Relaxed structures from a DFT study of gaseous AlCl(OEt); name: chloro(ethoxo)aluminium

They can include metastable forms and fragments. An ion may have rearranged or come apart. Learned potentials proposed many of the starting structures.

The neutral form of AlCl(OEt) (1 Al, 2 C, 1 Cl, 5 H and 1 O atoms, doublet), relaxed in ωB97X-D3(BJ):
10
pbc="F F F"
Al -0.849 -1.368 1.87
Cl 0.086 -0.014 3.202
C -0.213 0.864 -0.804
C 0.448 -0.469 -0.499
O -0.418 -1.312 0.244
H 0.445 1.486 -1.417
H -0.429 1.404 0.122
H -1.149 0.709 -1.345
H 0.699 -0.991 -1.428
H 1.38 -0.308 0.055

The cation of AlCl(OEt) (1 Al, 2 C, 1 Cl, 5 H and 1 O atoms, charge +1, singlet), relaxed in ωB97X-D3(BJ):
10
pbc="F F F"
Al -0.412 -0.295 1.499
Cl -1.382 0.533 3.05
C -0.111 0.644 -0.542
C 0.595 -0.705 -0.69
O 0.451 -1.381 0.578
H -0.102 1.298 -1.417
H 0.377 1.274 0.243
H -1.203 0.512 -0.343
H 0.132 -1.308 -1.471
H 1.655 -0.573 -0.906

The anion of AlCl(OEt) (1 Al, 2 C, 1 Cl, 5 H and 1 O atoms, charge -1, singlet), relaxed in ωB97X-D3(BJ):
10
pbc="F F F"
Al -0.147 -1.293 -2.286
Cl -1.984 -1.877 -0.963
C 0.545 0.085 1.059
C -0.032 0.731 -0.198
O 0.419 0.098 -1.356
H 0.225 0.622 1.96
H 0.201 -0.949 1.127
H 1.638 0.088 1.017
H 0.265 1.793 -0.227
H -1.129 0.702 -0.133
